Relaxed structures from a DFT study of Hf(MeCp)2Me(OMe) adsorbed on amorphous HfO2 with 6.7 OH per nm²

They can include metastable forms and reference structures, such as a clean host or a free molecule. Learned potentials proposed many of the starting structures, and made any amorphous part.

The free adsorbate (C14H20HfO), relaxed in r2SCAN+rVV10:
36
C14H20HfO
Hf 0.233 -0.289 0.096
C -1.534 -1.966 -0.439
C -2.203 -1.012 0.368
C -3.333 -0.138 -0.066
C -1.616 -1.066 1.65
C -0.62 -2.077 1.652
C -0.577 -2.642 0.365
H -1.76 -2.174 -1.474
H -3.537 0.639 0.668
H -4.244 -0.729 -0.187
H -3.126 0.348 -1.022
H -1.876 -0.432 2.486
H 0.003 -2.347 2.49
H 0.079 -3.434 0.038
C 0.966 0.194 -2.255
C 1.927 0.83 -1.429
C 2.155 2.3 -1.308
C 2.623 -0.191 -0.741
C 2.113 -1.446 -1.152
C 1.089 -1.207 -2.092
H 0.254 0.701 -2.89
H 2.815 2.659 -2.102
H 2.62 2.547 -0.352
H 1.214 2.845 -1.375
H 3.409 -0.034 -0.02
H 2.443 -2.411 -0.797
H 0.499 -1.957 -2.595
C 1.451 0.04 1.965
H 2.065 0.939 1.85
H 0.793 0.204 2.826
H 2.128 -0.779 2.229
C -1.318 2.442 0.744
O -0.526 1.496 0.102
H -2.091 2.825 0.067
H -0.703 3.29 1.067
H -1.815 2.031 1.632
